Relaxed surfaces of MgZnBr4 (P2/m)

Miller indices refer to the conventional cell with roughly a = 6.6 Å, b = 3.8 Å, c = 6.5 Å, beta = 90.0°. A slab's termination, or an adsorbate's site, needn't be the most stable one. Unless it was free, the lattice is the bulk crystal's, which may come from another functional.

A (001) slab (8 Br, 2 Mg and 2 Zn atoms), relaxed in r2SCAN:
12
Lattice="3.7995 0 0 0 6.5886 0 0 0 23.8328" pbc="T T F"
Br 0 2.224 7.18
Br 1.9 5.458 7.16
Zn 1.9 3.289 8.657
Mg 0 6.583 8.657
Br 0 4.354 10.134
Br 1.9 1.12 10.154
Br 0 2.219 13.699
Br 1.9 5.452 13.679
Zn 1.9 3.284 15.176
Mg 0 6.578 15.176
Br 1.9 1.115 16.673
Br 0 4.349 16.653

A (102) slab (20 Br, 5 Mg and 5 Zn atoms), relaxed in r2SCAN with the first 14 atoms held:
30
Lattice="3.7995 0 0 0 14.6967 0 0 0 29.1647" pbc="T T F"
Br 0 7.116 11.535
Br 1.9 13.351 11.767
Zn 1.9 8.726 12.386
Br 1.9 4.101 13.005
Br 0 10.336 13.237
Mg 0 5.774 13.847
Br 0 1.212 14.457
Br 1.9 7.446 14.69
Zn 1.9 2.821 15.309
Br 1.9 12.893 15.927
Br 0 4.431 16.16
Mg 0 14.565 16.77
Br 0 10.003 17.38
Br 1.9 1.541 17.612
Br 1.9 1.325 7.244
Mg 0 2.978 8.289
Br 1.9 4.666 8.514
Br 0 13.076 8.619
Zn 1.9 14.659 9.487
Br 1.9 10.019 10.074
Br 0 1.552 10.448
Mg 0 11.679 10.922
Zn 1.9 11.61 18.233
Br 1.9 6.996 18.69
Br 0 13.213 19.087
Mg 0 8.641 19.69
Br 1.9 10.296 20.528
Br 0 4.029 20.583
Zn 1.9 5.629 20.782
Br 0 7.217 21.915

A (11-1) slab (20 Br, 5 Mg and 5 Zn atoms), relaxed in r2SCAN with the first 6 atoms held:
30
Lattice="7.6056 0 0 1.8934 7.3039 0 0 0 26.7265" pbc="T T F"
Br 5.727 1.148 13.035
Br 1.872 1.144 13.071
Mg 3.796 2.969 13.363
Zn 7.599 2.969 13.363
Br 1.865 4.789 13.691
Br 5.72 4.793 13.655
Br 7.156 5.875 6.685
Br 3.307 5.327 7.045
Br 1.945 1.516 7.686
Mg 9.205 7.164 7.684
Zn 5.181 6.686 7.77
Br 5.822 1.952 7.916
Br 5.644 6.83 10.19
Br 9.387 6.911 10.253
Mg 1.884 1.414 10.411
Zn 5.743 1.584 10.379
Br 3.8 3.254 10.696
Br 7.646 3.318 10.772
Br 7.552 2.619 15.955
Br 3.792 2.684 16.031
Zn 1.849 4.353 16.348
Mg 5.708 4.523 16.316
Br 7.704 6.331 16.473
Br 3.842 6.411 16.537
Br 1.771 3.986 18.811
Br 5.647 4.422 19.041
Mg 7.887 6.077 19.042
Zn 4.305 6.556 18.956
Br 4.285 0.61 19.682
Br 0.436 0.062 20.042

A (113) slab (24 Br, 6 Mg and 6 Zn atoms), relaxed in r2SCAN with the first 24 atoms held:
36
Lattice="7.6056 0 0 1.9068 11.8297 0 0 0 27.0812" pbc="T T F"
Mg 3.814 1.903 10.82
Zn 7.617 1.903 10.82
Br 7.59 4.534 10.788
Br 3.84 4.57 10.788
Br 1.945 11.102 10.852
Br 5.695 11.065 10.852
Mg 1.916 4.649 12.634
Zn 5.719 4.649 12.634
Br 1.942 7.317 12.601
Br 5.692 7.281 12.601
Br 1.89 1.982 12.666
Br 5.745 2.018 12.666
Zn 3.821 7.396 14.447
Mg 7.624 7.396 14.447
Br 3.794 10.027 14.415
Br 7.649 10.063 14.415
Br 7.598 4.729 14.48
Br 3.847 4.765 14.48
Br 7.595 0.944 16.229
Br 3.845 0.98 16.229
Br 1.949 7.512 16.294
Br 5.7 7.475 16.294
Zn 1.923 10.143 16.261
Mg 5.726 10.143 16.261
Br 1.941 10.407 7.412
Br 5.68 10.48 7.389
Zn 3.805 11.176 8.81
Br 1.882 1.851 8.93
Br 5.742 1.877 8.944
Mg 7.619 11.109 8.975
Mg 1.921 0.937 18.106
Br 3.798 10.169 18.137
Br 7.658 10.195 18.151
Zn 5.735 0.869 18.272
Br 3.859 1.566 19.693
Br 7.599 1.639 19.669
